Relaxed surfaces of AlSbCdSe (Pca21)

Miller indices refer to the conventional cell with roughly a = 7.5 Å, b = 8.6 Å, c = 14.2 Å. A slab's termination, or an adsorbate's site, needn't be the most stable one. Unless it was free, the lattice is the bulk crystal's, which may come from another functional.

A (010) slab (16 Al, 16 Cd, 16 Sb and 16 Se atoms), relaxed in r2SCAN+rVV10:
64
Lattice="7.4998 0 0 0 14.2039 0 0 0 29.3951" pbc="T T F"
Se 5.381 0.564 7.072
Se 3.029 4.219 7.113
Se 5.869 7.666 7.072
Se 0.721 11.321 7.113
Cd 5.332 3.095 7.758
Cd 3.522 6.714 7.788
Cd 5.918 10.197 7.758
Cd 0.227 13.816 7.788
Al 4.448 -0.001 9.214
Al 2.029 3.607 9.211
Al 6.801 7.101 9.214
Al 1.721 10.709 9.211
Sb 1.984 0.958 9.414
Sb 7.028 4.466 9.409
Sb 1.765 8.06 9.414
Sb 4.221 11.568 9.409
Sb 5.706 0.936 11.391
Sb 3.246 4.48 11.415
Sb 5.544 8.038 11.391
Sb 0.504 11.582 11.415
Al 0.693 0.031 11.553
Al 5.743 3.583 11.559
Al 3.057 7.133 11.553
Al 5.506 10.685 11.559
Cd 1.826 3.339 13.483
Cd 6.96 6.91 13.471
Cd 1.924 10.441 13.483
Cd 4.29 14.012 13.471
Se 1.739 0.663 13.646
Se 6.792 4.224 13.649
Se 2.011 7.765 13.646
Se 4.457 11.326 13.649
Se 5.489 0.663 15.749
Se 3.042 4.224 15.747
Se 5.761 7.765 15.749
Se 0.707 11.326 15.747
Cd 5.576 3.339 15.912
Cd 3.21 6.91 15.924
Cd 5.674 10.441 15.912
Cd 0.54 14.012 15.924
Al 4.443 0.031 17.842
Al 1.993 3.583 17.836
Al 6.807 7.133 17.842
Al 1.757 10.685 17.836
Sb 1.956 0.936 18.004
Sb 6.996 4.48 17.98
Sb 1.794 8.038 18.004
Sb 4.254 11.582 17.98
Sb 5.734 0.958 19.981
Sb 3.278 4.466 19.986
Sb 5.515 8.06 19.981
Sb 0.471 11.568 19.986
Al 0.698 -0.001 20.181
Al 5.779 3.607 20.184
Al 3.051 7.101 20.181
Al 5.471 10.709 20.184
Cd 1.582 3.095 21.637
Cd 7.272 6.714 21.607
Cd 2.168 10.197 21.637
Cd 3.977 13.816 21.607
Se 1.631 0.564 22.324
Se 6.779 4.219 22.282
Se 2.119 7.666 22.324
Se 4.471 11.321 22.282
